Relaxed structures: amorphous SiO2/HfO2 with an oxide layer of 75% Mo and 25% Al

Each slab has the added oxide between SiO2 below and HfO2 above. Learned potentials melted, quenched and relaxed it. DFT then relaxed only its middle, for up to 12 steps.

A slab (Al2Hf24Mo6O117Si24), relaxed in r2SCAN:
173
Lattice="10.5 0 0 0 10.5 0 0 0 30" pbc="T T F"
O 9.89 1.242 5.123
O 2.17 0.05 5.163
O 4.675 0.869 5.189
O 7.197 1.579 5.366
O 4.207 8.718 5.525
O 5.341 3.475 5.644
Si 0.76 0.581 5.816
Si 3.661 10.243 5.793
Si 5.706 1.906 5.909
O 4.379 6.017 5.903
O 2.787 3.875 6.005
Si 8.631 1.666 6.116
Si 4.265 4.461 6.358
Si 4.683 7.5 6.515
O 0.191 9.733 6.523
O 1.183 1.843 6.741
O 8.65 3.185 6.705
O 0.354 4.46 6.674
O 6.298 7.531 6.777
Si 1.56 3.396 6.953
O 8.454 5.859 7.08
Si 9.352 4.511 7.309
O 8.646 0.603 7.358
O 3.704 10.429 7.418
O 5.608 1.663 7.526
Si 7.62 7.162 7.664
O 8.622 8.437 7.661
Si 9.533 9.768 7.665
O 3.813 7.754 7.871
O 4.452 4.374 7.982
Si 4.726 0.668 8.449
O 2.054 3.38 8.498
O 9.582 4.357 8.905
O 2.436 5.869 8.971
O 10.417 9.95 8.969
Si 3.174 4.412 9.051
O 6.864 6.908 9.133
O 5.957 10.196 9.105
Si 3.103 7.317 9.213
O 2.075 8.495 9.597
O 3.98 1.025 9.834
O 9.494 6.865 9.975
Si 1.025 9.644 10.059
Si 9.76 5.262 10.221
O 8.287 9.226 10.217
O 4.278 7.055 10.278
O 1.588 0.577 10.51
O 3.622 4.032 10.541
Si 5.89 7.073 10.452
Si 6.785 9.822 10.458
O 0.7 5.141 10.931
Si 9.275 8.167 10.919
Si 3.077 0.657 11.176
O 6.11 8.522 11.164
O 8.688 4.679 11.25
O 0.181 8.933 11.263
O 6.19 5.851 11.44
O 7.026 0.567 11.463
O 6.442 3.109 11.532
O 3.138 9.725 11.954
O 3.357 1.934 12.145
Si 3.467 3.561 12.099
Si 6.171 4.519 12.334
Si 7.164 1.9 12.359
O 8.888 7.734 12.446
Si 1.072 5.304 12.516
O 8.671 2.493 12.71
Si 8.823 4.138 12.773
O 2.159 4.16 12.813
O 1.634 6.807 12.761
O 4.69 4.243 12.931
Al 2.427 8.419 12.964
O 10.2 4.815 13.335
O 7.398 4.647 13.428
O 6.365 1.658 13.759
Mo 9.854 8.473 13.904
O 1.044 9.085 13.903
O 3.807 8.297 14.12
O 8.922 9.771 14.408
O 1.055 1.301 14.72
O 9.689 7.226 15.145
O 5.324 10.361 15.352
Mo 6.257 1.793 15.654
Mo 4.203 9.045 15.691
O 5.531 3.424 15.822
O 7.877 1.887 16.038
Mo 1.741 1.113 16.238
O 2.77 9.988 16.33
O 3.056 2.285 16.382
O 2.811 7.353 16.389
O 5.142 8.032 16.789
O 3.417 4.78 16.984
Al 4.333 3.195 17.245
Hf 9.989 6.718 17.154
O 0.524 1.492 17.427
O 5.474 1.501 17.351
O 8.262 5.483 17.357
O 0.557 5.232 17.455
O 0.43 8.403 17.5
Mo 3.623 6.424 17.605
O 5.517 5.459 17.789
Mo 7.042 5.215 18.59
O 7.106 3.41 18.917
O 2.331 6.349 18.895
O 4.441 3.069 19.023
O 7.225 7.112 19.134
O 4.496 7.279 19.139
O 7.08 10.315 19.226
O 1.853 10.46 19.215
O 1.86 3.312 19.26
O 9.832 3.338 19.35
O 9.972 6.838 19.293
Hf 0.579 8.859 19.413
O 4.593 10.306 19.36
O 9.824 10.448 19.353
Hf 5.812 1.506 19.472
Hf 0.658 4.932 19.505
Hf 0.665 1.644 19.622
Hf 5.929 8.693 19.699
O 7.471 5.176 20.521
O 2.137 8.461 20.727
Hf 3.303 3.387 20.762
Hf 8.497 3.362 20.806
Hf 3.349 6.743 20.834
Hf 8.585 6.962 20.824
Hf 3.187 10.327 20.788
Hf 8.453 10.418 20.799
O 7.33 1.695 20.88
O 2.05 5.138 21.019
O 2.12 1.611 21.082
O 7.357 8.634 21.14
O 4.656 1.65 21.204
O 4.572 5.101 21.232
O 9.882 8.634 21.203
O 9.854 1.635 21.276
O 9.846 5.132 21.26
O 4.65 8.588 21.305
O 3.474 3.369 22.917
O 8.725 3.362 22.913
O 3.467 6.878 22.921
O 8.719 6.872 22.913
O 3.465 10.376 22.918
O 8.715 10.373 22.911
O 0.752 3.37 23.105
O 6.001 3.371 23.105
O 0.745 6.872 23.112
O 5.993 6.873 23.114
O 0.743 10.373 23.112
O 5.993 10.371 23.113
Hf 4.88 1.622 23.4
Hf 10.13 1.622 23.397
Hf 4.885 5.12 23.401
Hf 10.136 5.118 23.396
Hf 4.878 8.624 23.406
Hf 10.13 8.623 23.398
Hf 2.217 3.37 24.499
Hf 7.469 3.367 24.496
Hf 2.216 6.872 24.502
Hf 7.468 6.87 24.498
Hf 2.213 10.373 24.502
Hf 7.466 10.371 24.498
O 1.066 1.626 24.927
O 3.509 1.623 24.874
O 6.318 1.624 24.926
O 8.759 1.617 24.871
O 1.072 5.12 24.925
O 3.512 5.121 24.87
O 6.324 5.118 24.926
O 8.763 5.117 24.864
O 1.066 8.623 24.925
O 3.507 8.628 24.878
O 6.319 8.621 24.928
O 8.759 8.622 24.868

A slab (Al2Hf24Mo6O117Si24), relaxed in r2SCAN:
173
Lattice="10.5 0 0 0 10.5 0 0 0 30" pbc="T T F"
O 2.688 8.373 5.086
O 5.634 8.903 5.125
O 8.114 7.74 5.183
O 8.917 5.226 5.418
O 0.233 7.231 5.407
O 9.83 2.774 5.63
O 7.098 3.295 5.834
O 2.514 5.866 5.755
Si 9.237 6.753 5.846
Si 4.132 8.754 5.787
O 1.936 1.716 5.906
Si 1.753 7.309 5.933
Si 7.04 8.724 5.93
O 4.581 2.198 6.095
Si 8.638 3.799 6.131
O 4.945 4.82 6.076
O 7.721 10.191 6.149
O 3.812 10.216 6.395
O 10.269 0.332 6.502
Si 0.407 1.832 6.457
Si 5.612 3.394 6.499
Si 3.354 1.25 6.607
Si 3.883 5.871 6.651
O 4.424 7.41 6.676
Si 8.854 0.055 7.261
O 9.16 6.843 7.469
O 6.888 8.104 7.451
O 1.863 7.658 7.553
O 8.757 3.938 7.758
O 0.353 2.418 7.996
O 8.46 1.379 8.111
O 5.71 3.415 8.104
O 3.043 1.366 8.175
O 3.432 5.638 8.206
Si 8.254 7.881 8.323
O 9.001 9.326 8.306
Si 9.342 2.672 8.589
Si 2.546 6.866 8.831
O 1.236 6.243 9.597
Si 3.068 1.789 9.726
Si 5.39 3.655 9.697
O 8.015 7.372 9.802
O 3.848 3.196 9.908
O 3.376 7.72 9.905
O 5.652 5.213 10.147
O 9.567 2.843 10.176
O 1.58 1.931 10.31
O 3.838 0.633 10.579
O 9.961 0.369 10.792
O 6.252 2.776 10.821
O 0.564 8.49 10.844
Si 0.109 1.855 10.94
Si 0.75 6.866 11.005
Si 8.455 7.228 11.351
O 9.807 6.316 11.484
Si 3.314 7.572 11.541
Si 5.791 5.813 11.673
Si 10.148 9.531 11.684
O 7.21 6.505 12.037
O 2.026 6.679 11.994
O 4.671 6.894 12.031
O 8.772 8.707 11.973
Si 3.71 0.035 12.073
O 3.144 9.041 12.121
Si 6.51 3.188 12.4
O 0.322 2.125 12.54
O 8.129 3.582 12.494
O 5.651 4.544 12.655
O 5.12 0.006 12.856
O 2.647 0.928 12.908
O 0.349 10.041 13.068
Si 1.109 0.945 13.386
O 6.238 2.283 13.689
Mo 8.878 3.592 14.205
O 10.203 4.628 14.238
O 9.245 1.935 14.741
Mo 5.307 0.15 14.755
O 1.179 1.227 14.986
O 7.507 4.16 15.246
O 1.7 7.878 15.236
O 4.681 9.188 15.403
O 4.38 1.484 15.468
O 6.822 0.614 15.622
Hf 6.208 2.66 15.835
Mo 0.106 1.691 16.427
O 4.758 3.882 16.558
O 9.753 3.321 16.734
O 3.637 6.38 16.674
O 9.819 8.241 16.689
Mo 1.16 7.901 16.823
O 9.689 0.345 17.004
O 7.121 8.796 17.036
O 1.356 2.062 17.59
Mo 4.471 5.301 17.615
O 1.281 6.309 17.637
O 7.072 2.788 17.666
O 1.819 9.313 17.663
O 5.999 6.177 17.846
Mo 8.54 8.923 17.881
Al 8.684 3.437 18.088
O 3.307 4.928 19.088
O 8.423 7.534 19.104
O 8.259 10.179 19.157
O 8.341 4.705 19.296
O 8.935 2.297 19.404
O 0.409 0.648 19.548
O 0.409 7.909 19.513
O 2.949 0.81 19.577
O 0.681 4.216 19.591
O 5.721 4.327 19.569
O 2.972 7.817 19.627
O 5.967 0.781 19.739
Hf 1.467 2.333 19.792
Hf 6.75 2.609 19.849
Hf 1.545 6.157 19.757
Hf 6.811 6.173 19.819
O 6.015 8.097 19.824
Hf 1.66 9.544 19.856
Al 6.624 9.697 20.319
Hf 9.423 0.768 20.939
Hf 9.554 4.167 20.979
Hf 4.191 4.409 21.047
Hf 4.247 0.889 21.092
Hf 9.498 7.804 21.051
Hf 4.302 7.92 21.099
O 0.019 6.046 21.182
O 5.299 6.122 21.234
O 5.272 2.647 21.31
O 2.775 2.76 21.327
O 0.055 9.558 21.337
O 0.114 2.434 21.372
O 7.953 2.681 21.511
O 2.736 5.97 21.47
O 8.002 6.226 21.461
O 2.803 9.6 21.526
O 7.992 9.604 21.472
O 5.279 9.69 21.516
O 3.904 4.37 23.148
O 3.91 7.863 23.149
O 9.159 7.865 23.148
O 3.909 0.861 23.151
O 9.158 0.862 23.15
O 9.155 4.363 23.151
O 1.382 0.864 23.346
O 6.632 0.863 23.342
O 1.379 4.363 23.346
O 6.629 4.364 23.345
O 1.385 7.866 23.34
O 6.634 7.865 23.348
Hf 2.495 2.614 23.635
Hf 7.746 2.614 23.634
Hf 2.498 6.115 23.633
Hf 7.746 6.114 23.634
Hf 2.501 9.615 23.634
Hf 7.751 9.614 23.635
Hf 5.166 0.862 24.733
Hf 10.413 0.862 24.734
Hf 5.158 4.364 24.732
Hf 10.409 4.363 24.734
Hf 5.163 7.864 24.734
Hf 10.416 7.864 24.73
O 3.869 2.62 25.103
O 9.118 2.615 25.107
O 3.866 6.117 25.109
O 9.119 6.117 25.105
O 3.874 9.613 25.108
O 9.125 9.615 25.108
O 1.059 2.613 25.162
O 6.309 2.612 25.157
O 1.059 6.114 25.156
O 6.308 6.113 25.159
O 1.066 9.612 25.157
O 6.315 9.615 25.16

A slab (Al2Hf24Mo6O117Si24), relaxed in r2SCAN:
173
Lattice="10.5 0 0 0 10.5 0 0 0 31" pbc="T T F"
O 8.064 9.692 5.498
O 6.904 7.275 5.739
O 8.141 2.042 5.939
O 1.685 6.778 6.009
O 9.667 7.594 6.013
O 1.143 9.414 6.003
O 4.306 6.373 6.136
Si 8.178 8.204 6.203
O 1.596 1.596 6.317
O 2.412 4.269 6.377
Si 8.206 0.493 6.493
Si 0.683 7.931 6.537
O 10.346 3.455 6.692
Si 2.838 5.842 6.663
Si 5.647 7.048 6.791
Si 0.858 0.258 6.885
Si 1.409 3.101 6.95
O 9.749 0.4 7.007
Si 8.802 3.103 7.016
O 8.108 4.556 7.191
O 5.395 8.51 7.521
O 6.993 0.261 7.588
O 7.948 8.412 7.824
O 6.148 6.028 7.94
O 0.767 7.976 8.167
O 2.857 6.079 8.257
Si 6.639 9.309 8.256
O 8.52 2.298 8.412
O 1.36 10.481 8.408
O 1.627 2.932 8.537
Si 7.375 5.182 8.508
Si 0.899 9.18 9.258
O 6.852 3.969 9.442
O 8.263 6.057 9.564
Si 7.624 2.533 9.777
Si 3.251 5.993 9.8
O 6.447 9.409 9.798
Si 2.437 3.043 9.927
O 9.904 9.432 9.852
O 3.344 4.378 10.041
O 4.503 6.986 10.084
O 6.683 1.325 10.277
O 1.876 9.11 10.547
O 3.415 1.927 10.721
O 2.128 6.44 10.903
O 8.718 2.811 10.984
O 1.251 2.735 11.05
Si 8.084 6.41 11.146
Si 6.469 10.365 11.2
Si 9.307 9.139 11.325
O 9.174 7.54 11.524
Si 5.164 7.608 11.47
O 6.621 6.925 11.553
O 7.983 9.915 11.702
O 5.266 9.206 11.779
Si 2.337 1.874 11.973
O 8.373 5.154 12.12
Si 1.539 9.451 12.104
Si 8.807 3.637 12.356
O 10.456 9.679 12.362
O 2.194 0.372 12.534
Si 2.553 6.734 12.451
O 4.163 6.878 12.586
O 6.217 0.813 12.656
O 10.292 3.684 13.038
O 1.976 8.164 12.976
O 2.37 2.854 13.299
O 1.894 5.503 13.295
O 7.79 2.923 13.444
Si 1.272 4.035 13.561
Si 7.139 1.476 13.738
O 8.477 0.589 14.265
O 10.126 8.841 15.008
O 6.24 1.492 15.151
O 1.021 4.052 15.208
Mo 9.725 10.41 15.393
O 0.748 0.821 15.814
O 3.389 1.28 16.138
O 6.343 6.483 16.224
O 10.478 6.4 16.411
Mo 5.046 1.873 16.493
O 4.878 3.537 16.533
Mo 1.246 5.174 16.642
O 2.702 5.991 16.585
O 8.875 10.3 16.978
O 7.81 2.599 17.323
Mo 1.771 1.625 17.38
O 1.974 3.361 17.472
O 8.436 5.282 17.825
Mo 6.634 6.646 17.85
O 8.202 7.744 17.972
Al 9.774 6.589 18.131
O 5.453 1.323 18.169
O 0.213 1.355 18.313
Al 9.142 9.238 18.325
O 0.472 5.166 18.436
O 5.491 7.861 18.379
O 6.117 4.836 18.5
O 0.074 8.202 18.467
O 2.75 1.04 18.636
Mo 7.799 3.74 18.55
O 9.199 3.381 19.703
O 9.336 9.955 19.938
O 6.796 3.017 20.111
O 9.487 6.483 20.082
O 4.264 3.054 20.217
O 4.224 9.922 20.189
O 6.702 9.988 20.206
Hf 5.309 1.161 20.311
O 4.286 6.459 20.28
O 6.816 6.537 20.252
O 1.398 9.952 20.341
Hf 0.318 1.156 20.367
O 1.289 2.993 20.354
O 1.496 6.537 20.386
Hf 0.312 4.817 20.495
Hf 5.409 8.256 20.536
Hf 5.347 4.763 20.591
Hf 0.289 8.209 20.55
O 9.246 1.351 21.646
Hf 2.838 2.978 21.741
Hf 8.149 6.53 21.727
Hf 8.036 10.035 21.669
Hf 8.074 3.023 21.773
Hf 2.905 6.501 21.809
Hf 2.871 9.985 21.764
O 3.982 1.236 21.899
O 9.259 4.711 21.906
O 9.249 8.295 21.901
O 4.022 8.251 22.043
O 6.711 1.301 22.107
O 3.973 4.72 22.088
O 1.476 1.227 22.18
O 6.708 4.711 22.164
O 1.482 4.757 22.208
O 1.51 8.26 22.245
O 6.737 8.277 22.179
O 2.619 3.008 23.86
O 7.875 3.005 23.869
O 2.624 6.504 23.86
O 7.875 6.498 23.865
O 2.619 10.001 23.86
O 7.869 10.008 23.867
O 0.095 3.008 24.065
O 5.345 3.004 24.054
O 0.096 6.508 24.057
O 5.347 6.504 24.062
O 0.089 10.005 24.052
O 5.343 10.007 24.062
Hf 1.205 1.254 24.34
Hf 1.21 4.758 24.346
Hf 6.462 4.753 24.348
Hf 1.209 8.258 24.342
Hf 6.458 8.256 24.348
Hf 6.46 1.256 24.352
Hf 3.872 3.004 25.444
Hf 3.872 6.503 25.448
Hf 9.125 6.505 25.45
Hf 3.869 10.004 25.447
Hf 9.123 10.004 25.449
Hf 9.123 3.005 25.455
O 2.573 1.254 25.813
O 7.826 1.259 25.828
O 2.574 4.76 25.823
O 7.826 4.754 25.826
O 2.576 8.256 25.817
O 7.829 8.254 25.819
O 5.014 1.259 25.872
O 10.268 1.25 25.868
O 5.016 4.75 25.867
O 10.27 4.76 25.873
O 5.017 8.254 25.873
O 10.271 8.257 25.87

A slab (Al2Hf24Mo6O117Si24), relaxed in r2SCAN:
173
Lattice="10.5 0 0 0 10.5 0 0 0 30" pbc="T T F"
O 3.106 8.949 5.035
O 0.48 10.253 5.064
O 5.95 8.423 5.186
O 4.925 0.256 5.516
O 8.492 9.428 5.623
Si 4.584 9.181 5.713
O 8.967 1.576 5.764
Si 1.683 9.349 5.758
Si 9.61 0.079 5.942
O 7.892 6.78 5.861
Si 7.364 8.308 6.03
O 0.907 7.991 6.152
O 6.48 2.259 6.279
O 8.209 4.13 6.455
O 10.202 5.732 6.574
Si 5.309 1.259 6.72
Si 8.014 2.541 6.686
Si 8.597 5.654 6.805
O 3.987 2.076 7.088
O 2.145 10.183 7.07
Si 0.682 6.831 7.23
O 4.511 8.769 7.307
O 10.131 0.107 7.5
O 2.105 6.207 7.601
O 7.072 8.589 7.614
O 5.833 0.377 7.982
O 1.533 2.036 8.048
Si 1.116 0.447 8.063
O 8.243 2.182 8.258
Si 3.064 2.583 8.286
Si 5.747 9.278 8.252
O 3.358 4.165 8.354
O 8.265 6.064 8.355
O 0.012 7.313 8.634
Si 2.675 5.5 8.921
Si 9.089 7.075 9.392
O 1.276 10.292 9.468
O 3.542 1.897 9.706
Si 8.807 2.293 9.766
O 1.42 4.875 9.829
O 3.525 6.497 9.835
O 5.638 8.891 9.835
O 10.388 2.662 9.901
O 8.707 8.583 9.955
O 8.567 0.786 10.306
O 8.088 3.516 10.592
O 9.079 6.134 10.688
Si 0.803 3.7 10.786
O 1.761 8.224 10.931
Si 1.414 9.794 10.964
Si 8.956 9.863 10.953
Si 2.949 7.187 11.19
Si 3.12 1.75 11.273
O 1.994 2.893 11.531
Si 8.758 4.744 11.453
Si 5.537 8.641 11.462
O 2.511 0.269 11.631
O 10.448 9.908 11.582
O 10.257 4.269 11.899
O 4.107 8.02 11.877
O 6.532 7.473 12.007
O 2.412 5.992 12.151
O 5.563 10.07 12.197
O 4.395 1.898 12.264
O 8.079 9.771 12.303
O 7.731 5.146 12.64
Si 5.155 0.775 13.188
Si 7.329 6.628 13.165
O 8.695 7.482 13.409
Si 8.495 9.077 13.69
O 6.457 1.406 13.975
Mo 2.201 5.995 14.001
O 4.183 0.26 14.371
O 1.174 7.4 14.384
O 9.752 9.688 14.43
O 1.454 4.566 14.459
O 3.873 6.029 14.615
O 6.582 6.555 14.627
O 7.19 9.117 14.726
O 5.836 3.761 14.777
O 1.629 0.042 15.391
Mo 6.577 2.302 15.65
Hf 0.522 8.965 15.754
O 8.755 4.999 15.944
Hf 5.433 5.308 15.933
Mo 3.243 0.711 15.983
O 8.199 1.822 16.221
O 8.996 7.728 16.338
Mo 7.307 8.031 16.254
O 2.955 2.339 16.379
O 5.437 1.332 16.463
O 2.219 7.963 16.598
O 3.699 5.516 17.041
O 0.692 5.893 16.966
O 10.431 3.198 17.129
O 6.407 6.695 17.103
O 6.421 3.824 17.217
Mo 9.822 4.854 17.253
O 10.347 9.807 17.437
O 3.525 10.305 17.391
O 6.988 9.285 17.46
Hf 9.678 1.357 17.77
Mo 2.649 6.772 17.823
O 3.926 7.714 18.633
O 8.785 5.279 18.846
O 0.678 1.409 18.964
O 1.234 7.421 19.006
O 8.581 2.593 19.058
Hf 7.04 4.007 19.204
O 2.295 5.236 19.193
O 8.78 0.107 19.274
O 8.734 8.018 19.423
O 5.11 4.872 19.463
Hf 0.025 9.164 19.533
O 5.148 10.054 19.548
Hf 7.123 9.335 19.566
O 1.944 9.821 19.658
Al 3.528 4.137 19.856
Al 3.568 9.185 19.942
O 3.453 2.412 20.248
O 6.47 2.554 20.435
O 6.505 7.766 20.602
Hf 1.656 1.215 20.699
Hf 5.164 1.134 20.845
Hf 1.631 6.461 20.834
Hf 8.907 6.458 20.752
Hf 8.974 1.513 20.854
Hf 5.126 6.427 20.857
O 3.483 7.687 20.993
O 7.155 5.229 21.088
O 0.047 7.768 21.121
O 0.105 2.446 21.246
O 10.48 5.264 21.225
O 10.398 10.433 21.224
O 7.034 0.052 21.258
O 3.481 0.001 21.359
O 3.424 5.088 21.368
O 1.729 1.096 22.927
O 5.23 1.095 22.93
O 8.731 1.097 22.93
O 1.732 6.348 22.936
O 5.231 6.343 22.933
O 8.734 6.348 22.933
O 1.734 3.82 23.125
O 5.233 3.817 23.127
O 8.734 3.82 23.13
O 1.734 9.068 23.128
O 5.234 9.067 23.125
O 8.732 9.068 23.127
Hf 3.484 4.934 23.415
Hf 6.983 4.932 23.415
Hf 10.483 4.935 23.418
Hf 3.484 10.181 23.41
Hf 6.984 10.183 23.413
Hf 10.482 10.183 23.411
Hf 1.733 2.345 24.513
Hf 5.232 2.345 24.516
Hf 8.733 2.345 24.516
Hf 1.732 7.597 24.52
Hf 5.233 7.596 24.517
Hf 8.732 7.596 24.517
O 3.482 1.049 24.881
O 6.984 1.049 24.887
O 10.482 1.05 24.883
O 3.483 3.491 24.941
O 6.982 3.49 24.942
O 10.486 3.49 24.94
O 3.484 6.3 24.889
O 6.983 6.3 24.886
O 10.482 6.301 24.891
O 3.484 8.742 24.941
O 6.981 8.742 24.941
O 10.482 8.744 24.94

A slab (Al2Hf24Mo6O117Si24), relaxed in r2SCAN:
173
Lattice="10.5 0 0 0 10.5 0 0 0 30" pbc="T T F"
O 5.563 3.87 5.074
O 8.309 4.967 5.088
O 2.836 3.386 5.308
O 0.028 6.51 5.347
O 0.514 9.245 5.463
O 0.252 3.848 5.571
O 1.137 1.319 5.765
Si 7.028 4.199 5.775
Si 9.777 5.136 5.809
Si 4.324 3.213 5.95
O 6.629 0.207 5.968
O 9.182 0.542 5.987
O 7.637 2.713 5.984
Si 1.472 2.885 6.044
O 4.456 1.588 6.078
O 4.326 9.26 6.127
Si 0.607 7.782 6.177
Si 0.201 0.11 6.298
Si 5.103 0.162 6.52
Si 7.81 1.194 6.483
O 2.194 7.564 6.495
O 6.644 5.121 7.07
Si 3.623 8.075 7.066
O 4.559 6.758 7.279
O 4.365 4.037 7.372
O 9.522 5.233 7.397
O 10.154 7.907 7.5
O 1.792 2.909 7.636
Si 5.218 5.362 7.838
O 0.399 10.289 7.92
O 5.194 0.178 8.127
O 7.838 1.337 8.085
O 3.38 8.829 8.492
Si 10.381 8.952 8.733
Si 9.4 4.794 8.927
O 8.083 3.87 9.116
Si 1.559 3.227 9.18
Si 4.474 9.769 9.235
O 0.082 3.808 9.342
Si 7.91 2.272 9.374
O 5.414 5.442 9.454
O 2.531 4.418 9.707
O 0.84 8.081 9.745
O 9.103 9.296 9.697
O 9.511 6.089 9.889
O 5.515 8.754 9.931
O 1.697 1.984 10.216
O 6.531 2.112 10.197
O 3.904 0.282 10.34
O 9.135 1.732 10.276
Si 0.115 6.969 10.72
Si 5.34 5.501 11.091
Si 2.41 4.931 11.253
Si 8.888 9.133 11.331
O 1.211 6.013 11.412
Si 5.853 8.507 11.492
O 3.812 5.601 11.606
Si 6.409 2.579 11.746
O 5.923 6.896 11.7
O 6.052 4.177 11.756
O 9.753 7.833 11.794
O 7.348 9.017 11.753
Si 4.169 0.454 11.929
Si 9.241 1.529 11.877
Si 1.694 2.118 11.852
O 9.363 10.442 12.142
O 2.198 3.627 12.191
O 5.224 1.636 12.341
O 0.167 2.082 12.415
O 4.808 9.478 12.358
O 2.705 0.978 12.479
O 7.869 2.249 12.461
O 3.398 4.153 15.145
O 10.25 1.187 15.414
O 0.115 8.174 15.91
O 0.128 3.852 16.115
O 5.398 7.731 16.304
O 2.193 1.708 16.698
Mo 0.451 1.947 16.73
Mo 3.832 3.891 16.746
O 5.092 2.575 16.865
O 2.309 6.796 17.08
Mo 1.109 8.12 17.268
O 2.301 9.495 17.341
O 8.356 5.196 17.373
O 4.475 5.361 17.459
O 5.226 10.245 17.513
Mo 9.941 4.659 17.604
Mo 5.316 8.463 17.798
O 2.43 3.941 17.978
O 0.211 0.701 18.057
Al 5.286 1.383 18.12
O 0.45 5.915 18.39
O 10.068 3.107 18.516
O 6.859 8.218 18.642
Hf 2.079 0.417 18.816
Hf 2.717 5.772 18.843
O 0.162 8.443 18.784
O 4.038 7.707 18.942
O 3.853 1.502 19.124
O 6.695 1.809 19.115
O 1.576 1.981 19.941
O 6.465 4.391 19.998
O 4.029 4.931 20.19
Mo 7.086 2.861 20.542
O 1.595 4.399 20.471
O 2.017 7.077 20.453
O 8.897 9.587 20.534
O 1.947 9.786 20.524
O 8.806 1.829 20.573
Hf 3.26 2.942 20.609
O 8.861 4.223 20.563
O 5.286 9.72 20.6
Hf 7.12 8.498 20.717
Hf 0.002 2.933 20.782
Hf 10.489 8.219 20.817
O 8.581 7.115 20.947
Hf 3.775 8.18 21.051
O 5.251 2.573 21.218
O 5.701 7.112 21.204
Hf 5.162 5.274 21.891
Hf 8.886 0.4 22.047
O 3.196 1.382 21.989
Hf 5.149 0.595 22.101
O 0.277 1.367 22.1
Hf 8.913 5.467 22.069
Hf 1.867 5.616 22.079
Al 1.759 0.215 22.231
O 7.075 1.482 22.152
O 0.148 6.687 22.179
O 3.602 6.67 22.39
O 3.454 4.105 22.499
O 0.05 4.156 22.519
O 7.041 4.483 22.486
O 0.193 9.42 22.466
O 7.14 9.446 22.508
O 3.535 9.488 22.554
O 1.797 0.113 24.148
O 5.302 0.111 24.148
O 8.8 0.115 24.149
O 1.806 5.363 24.162
O 5.305 5.362 24.162
O 8.807 5.368 24.168
O 1.805 8.084 24.345
O 5.304 8.081 24.346
O 1.801 2.837 24.353
O 5.304 2.836 24.35
O 8.803 2.84 24.357
O 8.805 8.086 24.354
Hf 0.054 3.954 24.649
Hf 3.553 3.951 24.642
Hf 7.053 3.954 24.647
Hf 0.055 9.202 24.63
Hf 3.554 9.2 24.628
Hf 7.053 9.199 24.632
Hf 1.8 1.361 25.736
Hf 5.302 1.361 25.735
Hf 8.8 1.361 25.738
Hf 1.807 6.617 25.743
Hf 5.304 6.615 25.744
Hf 8.806 6.618 25.75
O 0.049 0.067 26.105
O 3.552 0.068 26.1
O 7.05 0.067 26.105
O 0.062 5.321 26.125
O 3.557 5.32 26.117
O 7.054 5.32 26.122
O 0.051 2.508 26.171
O 3.551 2.509 26.166
O 7.05 2.509 26.169
O 0.058 7.764 26.164
O 3.555 7.765 26.164
O 7.053 7.763 26.166
